Relaxed structures: P-3m1 Ti2O(0001) on Fd-3m C(111)

3 cells of Ti2O(0001) on 4 of C(111), with [01-10] along [10-1]; the film is strained by −1.4% and −1.4% in the plane and +1.1% along its normal. The learned potential PET-MAD placed the film on the substrate, for up to three pairs of terminations. DFT then relaxed up to 6 Å on each side of the interface, with the rest of the substrate held and the rest of the film rigid, and the same atoms of each slab alone.

The slab of Fd-3m C(111) alone (56 C and 4 H atoms), relaxed in r2SCAN+rVV10:
60
Lattice="5.0329 0 0 -2.5165 4.3586 0 0 0 28" pbc="T T F"
H 1.26 0.726 7.023
H 3.776 0.726 7.023
H 0.002 2.905 7.023
H 2.518 2.905 7.023
C 1.259 0.726 8.123
C 3.775 0.726 8.123
C 0 2.905 8.123
C 2.517 2.905 8.123
C 0.001 1.452 8.607
C 2.517 1.452 8.607
C -1.258 3.631 8.607
C 1.259 3.631 8.607
C 0 1.452 10.149
C 2.517 1.452 10.149
C -1.258 3.632 10.149
C 1.258 3.632 10.149
C 0 0 10.662
C 2.517 0 10.662
C -1.258 2.179 10.662
C 1.259 2.179 10.662
C 0 0 12.2
C 2.517 0 12.2
C -1.258 2.179 12.2
C 1.258 2.179 12.2
C 1.258 0.726 12.713
C 3.775 0.726 12.713
C 0 2.906 12.713
C 2.517 2.906 12.713
C 1.258 0.726 14.254
C 3.775 0.726 14.254
C 0 2.906 14.254
C 2.517 2.906 14.254
C 0 1.453 14.768
C 2.517 1.453 14.768
C -1.258 3.632 14.768
C 1.258 3.632 14.768
C 0 1.453 16.309
C 2.517 1.453 16.309
C -1.258 3.632 16.309
C 1.258 3.632 16.309
C 0 0 16.823
C 2.517 0 16.823
C -1.258 2.179 16.823
C 1.258 2.179 16.823
C 0 0 18.38
C 1.258 2.179 18.379
C 3.774 2.179 18.379
C 0 4.358 18.378
C 1.259 0.726 18.863
C 3.775 0.726 18.862
C 0 2.905 18.862
C 2.516 2.905 18.86
C 2.514 2.904 20.55
C 1.255 0.726 20.552
C 3.772 0.726 20.551
C -0.003 2.905 20.552
C -0.003 1.452 20.819
C 2.513 1.452 20.819
C -1.262 3.632 20.819
C 1.256 3.631 20.819

The strained slab of P-3m1 Ti2O(0001) alone (9 O and 18 Ti atoms), relaxed in r2SCAN+rVV10:
27
Lattice="5.0329 0 0 -2.5165 4.3586 0 0 0 26.88" pbc="T T F"
Ti 3.935 0.431 6.986
Ti 1.418 1.884 6.986
Ti -1.098 3.337 6.986
Ti 2.259 0.433 9.182
Ti -0.258 1.886 9.182
Ti 2.259 3.339 9.182
O 0.581 0.433 10.508
O 3.098 1.886 10.508
O 0.581 3.339 10.508
Ti 3.935 0.431 11.83
Ti 1.419 1.884 11.83
Ti -1.098 3.337 11.83
Ti 2.259 0.434 14.055
Ti -0.257 1.887 14.055
Ti 2.259 3.34 14.055
O 0.583 0.435 15.372
O 3.099 1.888 15.372
O 0.583 3.341 15.372
Ti 3.938 0.432 16.659
Ti 1.421 1.885 16.659
Ti -1.095 3.338 16.659
Ti 2.253 0.431 19.009
Ti -0.263 1.884 19.009
Ti 2.253 3.336 19.009
O 0.575 0.431 19.915
O 3.091 1.884 19.915
O 0.575 3.337 19.915
